Relaxed structures from a DFT study of interstitial H near the interface of amorphous Al2O3 on amorphous In3GaZn2O8

They can include metastable forms and reference structures, such as a clean host or a free molecule. Learned potentials proposed many of the starting structures, and made any amorphous part.

A periodic cell (Al52Ga10HIn30O158Zn20, net moment 1 μB), relaxed in r2SCAN:
271
Lattice="11 0 0 0 11 0 0 0 26.1985" pbc="T T T"
O 7.527 9.477 0.235
O 0.323 10.062 0.197
In 8.223 3.523 0.416
O 5.533 7.161 0.622
In 2.551 3.745 0.666
Zn 6.929 0.241 0.81
Zn 3.585 0.339 0.774
O 9.195 5.193 1.031
Ga 5.728 5.277 1.057
In 3.449 7.454 1.097
O 1.292 7.721 1.148
In 9.381 9.095 1.08
O 5.968 3.194 1.155
O 3.851 5.219 1.422
In 0.077 6.008 1.446
Zn 0.05 2.406 1.631
O 9.181 2.239 1.705
O 3.272 9.669 1.731
O 3.296 2.029 1.928
Zn 1.335 9.701 1.948
O 1.033 3.966 2.286
O 5.849 0.108 2.43
O 9.441 7.49 2.421
O 0.874 0.77 2.549
O 8.857 10.52 2.555
In 5.336 2.12 2.806
O 6.502 5.621 2.788
Zn 8.443 5.736 2.75
O 3.912 7.271 3.159
Zn 4.156 5.203 3.421
Ga 10.333 0.071 3.5
Ga 2.337 1.51 3.481
Zn 8.888 2.734 3.532
O 0.56 6.495 3.631
O 0.253 9.421 3.63
In 4.288 9.439 3.571
O 7.178 1.966 3.924
O 9.457 4.507 4.036
Ga 10.198 7.732 4.132
In 7.273 10.679 4.134
O 4.729 3.528 4.237
O 6.16 8.896 4.208
O 3.542 0.344 4.296
In 0.664 4.422 4.35
Zn 2.303 7.105 4.293
O 10.098 1.514 4.57
In 6.417 6.867 4.644
O 2.668 5.274 4.809
O 1.804 2.558 4.91
O 8.552 7.107 5.023
O 2.951 8.681 5.253
Zn 1.194 9.472 5.369
O 8.885 10.146 5.528
In 6.384 2.868 5.631
O 6.878 4.978 5.786
O 10.855 8.092 5.923
O 6.356 0.458 5.958
Zn 4.338 0.487 6.056
In 3.241 3.844 6.122
In 8.997 4.994 6.088
In 9.281 1.018 6.433
O 0.148 4.823 6.372
O 5.229 6.92 6.378
Zn 1.265 1.587 6.574
O 4.61 2.355 6.647
O 8.245 2.921 6.69
In 8.862 8.396 6.836
O 1.157 10.656 6.842
Zn 0.383 6.577 7.123
In 3.869 8.224 7.14
Zn 5.993 5.489 7.482
O 10.694 1.913 7.612
O 4.322 10.273 7.62
O 9.377 6.439 7.675
O 2.242 2.84 7.768
O 4.204 4.747 7.962
O 1.721 7.795 7.992
O 7.168 8.707 7.992
In 6.485 10.711 7.952
Ga 0.883 9.515 8.219
O 8.42 0.52 8.299
In 4.191 2.61 8.73
In 7.948 2.72 8.778
O 6.079 1.701 8.946
O 10.163 9.228 8.923
In 0.522 3.174 9.019
O 7.019 4.694 9.042
O 4.35 7.949 9.222
Zn 8.773 5.668 9.355
O 9.6 3.895 9.684
In 3.902 5.595 9.81
In 3.954 10.085 9.822
In 6.531 8.066 9.934
O 1.783 9.822 9.854
In 9.546 0.1 10.002
O 3.445 1.132 9.995
Zn 1.858 7.819 10.041
O 6.066 10.171 10.173
O 1.971 4.094 10.33
O 10.993 1.525 10.424
O 8.368 7.228 10.456
Zn 1.68 0.688 10.648
O 4.655 3.652 10.649
Ga 9.925 8.141 10.561
O 0.241 6.908 10.695
Zn 6.221 1.16 10.823
O 8.156 1.563 10.788
O 5.623 6.312 10.925
Zn 6.462 4.551 11.064
O 2.852 6.703 11.23
Ga 3.129 3.066 11.594
O 9.859 9.678 11.631
In 9.358 2.943 11.674
In 1.256 5.449 11.927
O 3.8 9.507 11.982
O 2.276 1.577 12.312
In 4.555 7.41 12.344
O 7.809 4.259 12.389
O 10.969 3.771 12.499
O 5.432 1.145 12.554
O 6.352 8.486 12.639
Zn 5.561 10.252 12.72
O 2.895 4.362 12.874
H 8.306 6.683 13.239
O 10.256 0.935 13.368
Ga 10.419 9.989 13.392
Ga 1.02 1.565 13.605
In 2.588 9.425 13.654
O 0.626 8.575 13.77
O 0.653 5.787 13.959
O 8.641 7.123 14.034
O 3.47 7.518 14.027
Ga 5.917 1.881 14.145
O 5.633 3.716 14.06
Al 7.47 4.099 14.166
Al 10.914 4.235 14.188
O 7.731 2.297 14.403
Zn 3.901 4.466 14.417
O 1.451 10.987 14.502
In 7.178 8.563 14.573
O 6.296 10.475 14.655
O 0.894 2.914 14.805
O 9.315 4.459 14.835
Al 0.645 7.206 14.941
O 9.325 9.922 14.888
In 9.14 1.086 15.319
O 7.108 5.487 15.316
Al 8.848 6.028 15.668
O 3.093 9.385 15.736
O 5.214 1.56 15.905
O 4.021 5.756 15.922
Al 3.643 7.625 15.863
O 5.616 7.672 15.93
O 10.202 7.262 15.967
O 1.899 6.895 16.127
Al 6.104 0.058 16.302
O 2.973 3.534 16.299
Al 1.846 10.527 16.253
Al 5.73 5.837 16.396
Al 9.735 8.934 16.361
Al 1.211 2.669 16.582
O 8.031 8.506 16.634
O 10.361 2.1 16.73
Al 2.325 5.22 16.674
O 7.773 0.413 16.822
O 2.032 1.144 16.864
O 0.281 9.756 16.898
Al 4.508 2.855 16.955
O 0.592 4.367 16.991
O 5.676 4.167 17.252
O 8.822 5.197 17.334
Al 9.739 3.659 17.376
O 5.46 9.844 17.394
Al 6.499 8.271 17.48
O 8.02 2.913 17.824
O 3.814 7.754 17.858
Al 7.254 4.5 18.047
O 6.579 6.414 17.953
O 2.567 10.27 18.208
Al 4.056 9.408 18.344
Al 7.861 1.269 18.363
O 4.16 2.016 18.448
O 2.482 5.339 18.43
Al 0.805 9.657 18.648
Al 2.498 1.14 18.713
O 1.385 2.619 18.733
Al 2.661 6.988 18.95
Al 1.051 4.42 19.084
O 1.283 8.036 19.145
O 6.42 0.633 19.169
O 10.168 3.554 19.167
O 6.766 8.56 19.241
O 10.109 9.143 19.236
O 9.286 0.925 19.366
O 10.985 5.801 19.443
O 0.764 0.258 19.52
Al 10.838 1.895 19.505
Al 7.166 6.828 19.678
O 7.484 4.79 19.826
Al 10.614 7.486 19.895
Al 5.027 1.58 19.974
Al 9.386 5.085 19.976
O 8.877 6.861 20.039
O 4.479 9.395 20.135
Al 6.327 10.022 20.281
Al 9.427 10.389 20.252
O 3.286 0.927 20.416
O 3.378 6.813 20.546
O 1.788 4.342 20.886
O 5.88 6.417 20.858
O 5.88 2.87 20.96
O 7.921 10.244 21.06
O 0.404 1.946 21.24
Al 6.088 4.668 21.31
Al 4.779 7.798 21.292
Al 0.92 0.231 21.445
O 5.512 0.402 21.383
O 2.029 9.849 21.526
Al 3.744 10.517 21.483
O 9.798 4.659 21.635
Al 2.893 5.526 21.639
O 0.103 7.468 21.612
O 10.375 10.44 21.715
O 6.117 8.818 21.959
Al 1.324 3.128 22.086
O 4.311 4.6 22.197
Al 6.464 1.706 22.308
Al 1.651 8.188 22.382
Al 0.059 5.791 22.526
O 3.574 8.297 22.579
O 8.127 2.314 22.692
Al 7.501 9.603 22.651
O 7.133 4.879 22.818
O 1.833 6.331 22.798
O 2.716 2.445 23.002
Al 8.774 4.124 22.984
O 0.593 4.073 23.336
O 3.93 10.933 23.294
O 0.976 0.45 23.41
Al 10.402 10.022 23.415
Al 4.095 3.431 23.518
O 8.927 8.924 23.456
O 6.967 0.102 23.556
O 5.54 2.416 23.683
O 9.75 5.911 23.755
Al 2.606 0.888 23.877
O 0.695 8.831 23.851
O 4.935 6.435 24.076
Al 6.488 5.77 24.233
Al 4.079 7.909 24.209
Al 8.516 1.536 24.266
Al 9.177 7.403 24.41
Al 5.358 10.805 24.352
O 9.793 0.336 24.558
O 9.303 3.373 24.603
O 7.483 7.13 24.829
O 5.32 9.099 24.818
Al 0.039 3.844 24.974
O 3.962 3.396 25.302
O 2.753 8.04 25.341
Al 0.492 0.601 25.365
O 2.311 0.621 25.552
Al 5.645 2.595 25.592
O 6.545 4.609 25.571
Al 0.959 8.406 25.618
O 7.422 1.794 25.651
O 5.147 0.772 25.827
O 10.202 7.777 25.785
Al 6.489 8.221 25.831
O 0.415 2.323 25.859
O 0.978 4.947 25.982

A periodic cell (Al52Ga10HIn30O158Zn20, net moment 1 μB), relaxed in r2SCAN:
271
Lattice="11 0 0 0 11 0 0 0 26.1985" pbc="T T T"
O 7.542 9.484 0.236
O 0.335 10.07 0.199
In 8.219 3.535 0.408
In 2.546 3.743 0.649
O 5.525 7.162 0.6
Zn 3.605 0.34 0.781
Zn 6.968 0.255 0.825
O 9.218 5.2 0.985
Ga 5.715 5.274 1.044
O 5.965 3.195 1.147
In 3.456 7.46 1.107
In 9.399 9.12 1.078
O 1.309 7.736 1.155
O 3.84 5.222 1.413
In 0.089 6.025 1.427
Zn 0.035 2.411 1.635
O 9.165 2.248 1.699
O 3.266 9.673 1.733
O 3.279 2.039 1.907
Zn 1.33 9.731 1.961
O 1.024 3.975 2.268
O 5.844 0.127 2.411
O 9.442 7.5 2.394
O 8.843 10.546 2.548
O 0.848 0.785 2.566
O 6.517 5.638 2.739
Zn 8.447 5.75 2.697
In 5.315 2.129 2.795
O 3.935 7.263 3.167
Zn 4.111 5.195 3.418
Ga 10.299 0.093 3.534
Ga 2.324 1.541 3.468
Zn 8.856 2.754 3.521
O 0.562 6.511 3.608
O 0.229 9.442 3.624
In 4.273 9.461 3.57
O 7.152 1.989 3.929
O 9.43 4.531 3.996
Ga 10.192 7.739 4.104
In 7.249 10.718 4.129
O 4.692 3.533 4.207
O 6.15 8.935 4.192
O 3.552 0.385 4.261
In 0.632 4.433 4.321
Zn 2.303 7.126 4.292
O 10.052 1.549 4.589
In 6.391 6.898 4.562
O 2.635 5.292 4.816
O 1.764 2.578 4.887
O 8.529 7.147 4.99
O 2.935 8.726 5.21
Zn 1.168 9.499 5.37
O 8.877 10.204 5.509
In 6.308 2.893 5.622
O 6.831 5.011 5.67
O 10.845 8.104 5.888
Zn 4.295 0.51 6.04
O 6.336 0.51 5.965
In 8.94 5.032 6.038
In 3.146 3.888 6.171
O 0.085 4.84 6.318
O 5.141 6.949 6.271
In 9.146 1.086 6.443
Zn 1.183 1.577 6.517
O 4.513 2.377 6.619
O 8.141 2.988 6.739
In 8.872 8.447 6.793
O 1.256 10.649 6.865
Zn 0.377 6.576 7.067
In 3.857 8.275 7.117
Zn 5.853 5.5 7.312
O 10.634 1.867 7.575
O 9.354 6.476 7.634
O 4.29 10.323 7.625
O 2.106 2.858 7.723
O 1.758 7.774 7.892
O 7.149 8.79 7.91
In 6.404 10.796 7.987
O 4.155 4.718 8.053
Ga 0.936 9.496 8.231
O 8.319 0.593 8.34
In 3.974 2.551 8.698
In 7.759 2.802 8.838
O 10.165 9.217 8.806
O 5.922 1.72 8.938
O 6.821 4.843 8.912
In 0.378 3.058 9.062
Zn 8.646 5.611 9.201
O 4.346 8.036 9.225
O 9.455 3.878 9.689
Zn 2.251 7.533 9.836
In 6.526 8.146 9.787
O 1.805 9.679 9.875
In 3.947 10.133 9.876
O 3.229 1.103 10.014
In 4.738 5.234 10.012
In 9.287 0.094 10.083
Ga 10.126 8.072 10.331
O 6.07 10.167 10.259
O 10.821 1.419 10.439
O 1.832 3.768 10.384
O 8.468 7.226 10.364
O 0.492 6.923 10.64
Zn 1.463 0.482 10.667
O 4.613 3.284 10.738
Zn 5.957 1.714 10.934
O 7.955 1.687 10.853
O 3.174 6.344 11.082
O 5.965 6.509 11.103
O 9.866 9.565 11.502
Ga 2.979 2.778 11.568
In 9.3 2.901 11.804
In 1.399 5.321 11.829
Zn 7.752 6.31 11.974
O 3.833 9.525 12.029
O 2.115 1.304 12.341
In 4.516 7.472 12.319
O 10.892 3.914 12.46
O 8.038 4.553 12.621
O 5.379 1.196 12.684
Zn 5.689 10.301 12.657
O 6.375 8.454 12.765
O 2.865 4.102 12.876
O 10.038 1.31 13.336
O 8.894 7.536 13.317
Ga 10.066 9.167 13.265
Ga 0.857 1.454 13.629
H 9.486 6.857 13.672
In 2.556 9.522 13.659
O 0.681 8.45 13.761
O 0.777 5.733 13.952
O 3.413 7.53 14.023
Ga 5.916 2.039 14.195
O 5.711 3.9 14.227
Al 10.967 4.212 14.173
Al 7.557 4.215 14.282
Zn 3.883 4.503 14.346
O 7.722 2.42 14.485
In 7.163 8.526 14.648
O 1.345 10.954 14.595
O 6.365 10.459 14.662
O 0.937 2.885 14.78
O 9.351 9.867 14.816
Al 0.79 7.125 14.939
O 9.46 4.486 15.073
In 9.146 1.081 15.237
O 7.319 5.722 15.36
O 3.084 9.378 15.743
O 10.189 7.239 15.804
O 5.256 1.572 15.923
O 4.064 5.755 15.907
Al 3.657 7.626 15.864
Al 8.989 5.928 16.041
O 5.628 7.671 15.961
O 1.929 6.86 16.214
Al 6.142 0.057 16.284
O 3.011 3.517 16.312
Al 9.771 8.941 16.321
Al 1.836 10.516 16.288
Al 5.785 5.843 16.397
Al 1.24 2.639 16.541
O 8.087 8.43 16.641
O 10.398 2.04 16.724
Al 2.392 5.179 16.714
O 7.834 0.371 16.797
O 2.068 1.133 16.897
O 0.284 9.704 16.934
Al 4.543 2.854 16.962
O 0.641 4.318 17.055
O 5.746 4.168 17.217
Al 9.781 3.555 17.423
O 5.497 9.84 17.392
Al 6.524 8.263 17.512
O 8.892 5.141 17.597
O 8.037 2.867 17.835
O 3.853 7.746 17.872
O 6.619 6.398 17.976
Al 7.25 4.43 18.146
O 2.582 10.246 18.223
Al 7.907 1.21 18.356
Al 4.084 9.404 18.351
O 4.208 2.026 18.462
O 2.548 5.308 18.465
Al 2.538 1.132 18.73
Al 0.827 9.625 18.688
O 1.427 2.583 18.805
Al 2.703 6.968 18.966
Al 1.1 4.381 19.099
O 6.458 0.604 19.17
O 10.192 3.49 19.206
O 1.313 8.001 19.159
O 6.813 8.552 19.255
O 10.138 9.102 19.276
O 9.32 0.883 19.373
O 0.023 5.764 19.445
Al 10.879 1.852 19.547
O 0.783 0.219 19.561
Al 7.193 6.819 19.709
O 7.481 4.747 19.889
Al 10.648 7.447 19.918
Al 5.065 1.556 19.982
Al 9.419 5.048 19.96
O 8.906 6.821 20.039
O 4.512 9.375 20.141
Al 6.356 10.006 20.304
Al 9.458 10.357 20.278
O 3.334 0.895 20.411
O 3.405 6.801 20.568
O 1.811 4.33 20.91
O 5.902 6.407 20.872
O 5.897 2.848 20.972
O 7.949 10.226 21.08
O 0.421 1.916 21.281
Al 6.106 4.65 21.331
Al 4.803 7.781 21.317
O 5.546 0.38 21.39
Al 0.935 0.204 21.483
O 2.05 9.832 21.539
Al 3.769 10.491 21.494
O 9.819 4.652 21.638
O 0.128 7.443 21.629
Al 2.916 5.513 21.659
O 10.392 10.415 21.747
O 6.146 8.802 21.968
Al 1.342 3.112 22.102
O 4.335 4.583 22.203
Al 6.488 1.688 22.317
Al 1.673 8.173 22.401
Al 0.084 5.772 22.54
O 3.597 8.304 22.589
O 8.148 2.303 22.692
Al 7.523 9.591 22.672
O 7.155 4.869 22.83
O 1.862 6.321 22.818
O 2.736 2.426 23.005
Al 8.791 4.11 22.98
O 0.611 4.063 23.346
O 3.954 10.927 23.3
O 0.999 0.43 23.433
Al 10.415 10.007 23.446
Al 4.114 3.412 23.518
O 8.944 8.909 23.481
O 6.99 0.096 23.565
O 5.558 2.401 23.686
O 9.777 5.896 23.772
Al 2.629 0.876 23.891
O 0.713 8.818 23.862
O 4.96 6.442 24.044
Al 6.506 5.77 24.235
Al 4.103 7.91 24.219
Al 8.534 1.536 24.273
Al 9.199 7.385 24.431
Al 5.381 10.805 24.361
O 9.809 0.336 24.571
O 9.314 3.364 24.601
O 7.503 7.122 24.845
O 5.346 9.099 24.818
Al 0.04 3.856 24.98
O 3.973 3.394 25.296
O 2.774 8.043 25.345
Al 0.51 0.612 25.372
O 2.327 0.627 25.565
Al 5.652 2.587 25.594
O 6.546 4.608 25.567
Al 0.982 8.409 25.628
O 7.433 1.793 25.652
O 5.157 0.772 25.829
O 10.226 7.778 25.797
Al 6.509 8.223 25.838
O 0.43 2.335 25.865
O 0.994 4.963 25.968

A periodic cell (Al52Ga10HIn30O158Zn20, charge -1), relaxed in r2SCAN:
271
Lattice="11 0 0 0 11 0 0 0 26.1985" pbc="T T T"
O 7.537 9.478 0.235
O 0.328 10.071 0.206
In 8.223 3.527 0.404
In 2.539 3.752 0.637
O 5.534 7.167 0.615
Zn 6.946 0.244 0.82
Zn 3.582 0.349 0.768
O 9.213 5.19 1.011
Ga 5.716 5.273 1.047
O 5.954 3.187 1.147
In 3.458 7.459 1.101
In 9.387 9.108 1.087
O 1.305 7.732 1.154
O 3.837 5.225 1.404
In 0.081 6.027 1.431
Zn 0.033 2.436 1.637
O 9.164 2.254 1.719
O 3.253 9.682 1.726
O 3.262 2.05 1.894
Zn 1.319 9.715 1.969
O 1.019 4.002 2.274
O 5.842 0.114 2.415
O 9.425 7.495 2.411
O 0.848 0.803 2.571
O 8.835 10.534 2.562
O 6.515 5.635 2.742
Zn 8.446 5.73 2.727
In 5.304 2.116 2.799
O 3.929 7.261 3.159
Zn 4.096 5.19 3.415
Ga 10.308 0.097 3.514
Ga 2.323 1.569 3.473
Zn 8.845 2.736 3.549
O 0.547 6.528 3.617
O 0.216 9.443 3.627
In 4.272 9.483 3.554
O 7.133 1.977 3.941
O 9.421 4.513 4.027
Ga 10.152 7.736 4.137
O 3.594 0.438 4.235
O 4.687 3.534 4.189
O 6.133 8.936 4.199
In 7.246 10.713 4.162
In 0.622 4.464 4.34
Zn 2.296 7.142 4.286
O 10.01 1.501 4.612
In 6.383 6.89 4.562
O 2.636 5.308 4.822
O 1.741 2.603 4.882
O 8.492 7.135 5.006
O 2.929 8.767 5.162
Zn 1.135 9.458 5.398
In 6.294 2.894 5.639
O 8.81 10.161 5.579
O 6.815 5.002 5.675
O 10.778 8.099 5.904
Zn 4.312 0.523 6.035
O 6.346 0.507 6.005
In 8.923 5.005 6.083
In 3.114 3.926 6.214
O 0.08 4.883 6.332
O 5.144 6.953 6.266
In 9.124 1.046 6.485
Zn 1.149 1.614 6.521
O 4.486 2.398 6.604
O 8.117 2.964 6.748
O 1.15 10.692 6.828
In 8.815 8.42 6.879
In 3.865 8.293 7.088
Zn 0.324 6.6 7.169
Zn 5.853 5.512 7.337
O 10.586 1.984 7.53
O 4.289 10.321 7.575
O 2.088 2.867 7.735
O 9.284 6.437 7.666
O 1.776 7.866 7.728
O 4.126 4.743 8.043
In 6.401 10.742 8.038
O 7.156 8.737 8.119
Ga 0.905 9.52 8.204
O 8.326 0.565 8.387
In 3.969 2.532 8.694
O 10.128 9.226 8.764
O 5.926 1.723 8.917
In 7.766 2.778 8.871
O 6.803 4.787 8.886
In 0.334 3.072 9.083
O 4.238 8.051 9.206
Zn 8.557 5.613 9.289
O 9.416 3.868 9.745
Zn 2.307 7.485 9.688
O 1.728 9.689 9.847
O 3.207 1.045 9.919
In 3.885 10.086 9.851
In 4.671 5.233 10.025
In 9.291 0.038 10.14
O 0.516 6.807 10.059
In 6.634 8.199 10.141
O 6.001 10.238 10.219
Ga 10.194 8.023 10.27
O 10.806 1.394 10.411
O 1.745 3.815 10.393
O 8.531 7.192 10.469
Zn 1.469 0.491 10.653
O 4.54 3.26 10.698
Zn 5.928 1.615 10.904
O 7.95 1.631 10.886
O 3.058 6.34 11.092
O 5.879 6.478 11.061
O 9.923 9.47 11.508
Ga 2.909 2.874 11.581
In 1.221 5.388 11.821
In 9.304 2.839 11.876
O 3.711 9.519 11.997
H 10.482 6.381 12.14
O 2.103 1.357 12.296
Zn 8.822 6.219 12.273
In 4.461 7.443 12.263
O 10.933 3.807 12.572
O 6.263 8.589 12.56
O 5.314 1.23 12.676
O 8.122 4.496 12.682
Zn 5.508 10.345 12.707
O 2.832 4.193 12.843
O 10.031 1.294 13.325
Ga 9.976 8.998 13.319
Ga 0.855 1.436 13.606
O 8.743 7.633 13.615
In 2.487 9.428 13.655
O 0.655 8.347 13.783
O 3.463 7.522 14.022
Ga 5.888 2.021 14.198
O 5.665 3.876 14.206
O 0.938 5.598 14.176
Al 0.018 4.15 14.282
Al 7.48 4.179 14.281
Zn 3.843 4.538 14.319
O 7.698 2.393 14.495
In 7.088 8.485 14.515
O 6.316 10.423 14.645
O 1.367 10.931 14.553
O 0.962 2.787 14.836
O 9.46 9.941 14.852
Al 0.755 7.069 15.016
In 9.177 1.067 15.245
O 9.544 4.398 15.283
O 7.315 5.637 15.387
O 3.095 9.373 15.741
O 5.246 1.554 15.923
O 4.059 5.747 15.895
O 10.226 7.232 15.938
Al 3.662 7.625 15.862
O 5.638 7.656 15.923
Al 8.98 5.963 16.036
Al 1.831 10.503 16.248
Al 6.143 0.038 16.265
O 3.013 3.509 16.324
O 1.955 6.906 16.271
Al 9.764 8.948 16.316
Al 5.775 5.832 16.395
Al 1.268 2.608 16.596
O 8.079 8.449 16.614
Al 2.385 5.183 16.686
O 7.817 0.38 16.784
O 10.412 2.012 16.776
O 2.105 1.096 16.892
O 0.304 9.709 16.935
Al 4.539 2.848 16.958
O 0.666 4.319 17.054
O 5.729 4.166 17.229
Al 9.781 3.614 17.292
O 5.503 9.836 17.387
Al 6.544 8.27 17.477
O 8.884 5.195 17.638
O 8.037 2.889 17.786
O 3.888 7.737 17.875
O 6.601 6.409 17.966
Al 7.253 4.442 18.127
Al 7.906 1.236 18.323
Al 4.1 9.394 18.345
O 2.603 10.233 18.26
O 2.554 5.301 18.449
O 4.212 2.015 18.461
Al 2.55 1.108 18.718
Al 0.839 9.621 18.669
O 1.439 2.571 18.756
Al 2.7 6.965 18.933
Al 1.086 4.382 19.049
O 10.202 3.509 19.14
O 6.467 0.622 19.172
O 1.319 8.003 19.166
O 6.812 8.561 19.241
O 10.141 9.109 19.268
O 9.305 0.894 19.36
O 0.037 5.775 19.447
O 0.776 0.221 19.536
Al 10.866 1.863 19.472
Al 7.19 6.829 19.688
O 7.461 4.745 19.88
Al 9.418 5.051 19.894
Al 10.643 7.454 19.901
Al 5.066 1.563 19.974
O 8.901 6.825 20.025
O 4.523 9.382 20.146
Al 6.364 10.019 20.28
Al 9.454 10.367 20.255
O 3.328 0.907 20.42
O 3.406 6.806 20.547
O 1.814 4.32 20.884
O 5.907 6.42 20.87
O 5.885 2.856 20.974
O 7.95 10.226 21.073
O 0.416 1.923 21.233
Al 6.112 4.662 21.31
Al 4.8 7.791 21.298
Al 0.929 0.214 21.434
O 5.548 0.386 21.389
O 2.049 9.843 21.541
Al 3.769 10.5 21.483
O 9.8 4.658 21.601
Al 2.91 5.512 21.624
O 0.111 7.46 21.622
O 10.389 10.427 21.728
O 6.14 8.803 21.985
Al 1.333 3.111 22.069
O 4.331 4.597 22.2
Al 6.478 1.7 22.305
Al 1.665 8.171 22.382
Al 0.067 5.774 22.498
O 3.589 8.289 22.585
O 8.141 2.3 22.685
Al 7.525 9.593 22.661
O 7.149 4.866 22.827
O 1.847 6.313 22.787
O 2.725 2.43 22.997
Al 8.79 4.106 22.954
O 0.59 4.051 23.319
O 3.946 10.927 23.296
O 0.976 0.437 23.424
Al 10.426 10.023 23.425
Al 4.106 3.416 23.504
O 8.95 8.92 23.475
O 6.995 0.097 23.572
O 5.552 2.401 23.686
O 9.78 5.901 23.754
Al 2.611 0.874 23.87
O 0.712 8.821 23.86
O 4.958 6.436 24.084
Al 6.508 5.766 24.233
Al 4.096 7.907 24.212
Al 8.511 1.519 24.262
Al 9.205 7.392 24.414
Al 5.375 10.803 24.352
O 9.799 0.336 24.571
O 9.3 3.37 24.595
O 7.508 7.122 24.836
O 5.335 9.1 24.821
Al 0.031 3.857 24.958
O 3.967 3.397 25.288
O 2.769 8.042 25.346
Al 0.496 0.616 25.368
O 2.313 0.63 25.549
Al 5.643 2.585 25.593
O 6.553 4.611 25.576
Al 0.975 8.411 25.624
O 7.426 1.789 25.656
O 5.149 0.768 25.827
O 10.22 7.774 25.799
Al 6.505 8.217 25.827
O 0.417 2.341 25.866
O 0.98 4.961 25.959
